Relaxed structures from a DFT study of gaseous MoO2(OH)2; name: dihydroxodioxomolybdenum

They can include metastable forms and fragments. An ion may have rearranged or come apart. Learned potentials proposed many of the starting structures.

The neutral form of MoO2(OH)2 (2 H, 1 Mo and 4 O atoms, singlet), relaxed in ωB97X-D3(BJ):
7
pbc="F F F"
Mo 0.165 -0.038 -0.337
O 0.55 -1.492 -1.063
O 0.62 1.215 -1.343
O -1.683 0.012 -0.039
H -2.236 0.77 -0.247
O 1.077 0.133 1.29
H 1.507 -0.6 1.739

The cation of MoO2(OH)2 (2 H, 1 Mo and 4 O atoms, charge +1, doublet), relaxed in ωB97X-D3(BJ):
7
pbc="F F F"
Mo 0.141 -0.01 -0.279
O 0.179 -1.517 -0.917
O 0.996 0.956 -1.581
O -1.539 0.587 -0.051
H -2.449 0.336 -0.269
O 1.04 0.092 1.274
H 1.632 -0.444 1.823

The anion of MoO2(OH)2 (2 H, 1 Mo and 4 O atoms, charge -1, doublet), relaxed in ωB97X-D3(BJ):
7
pbc="F F F"
Mo -0.473 -0.323 -0.377
O -1.758 -1.163 0.392
O -0.122 -0.79 -1.992
O 1.152 -0.204 0.76
H 1.575 -1.048 0.923
O -0.557 1.626 -0.13
H 0.183 1.901 0.424
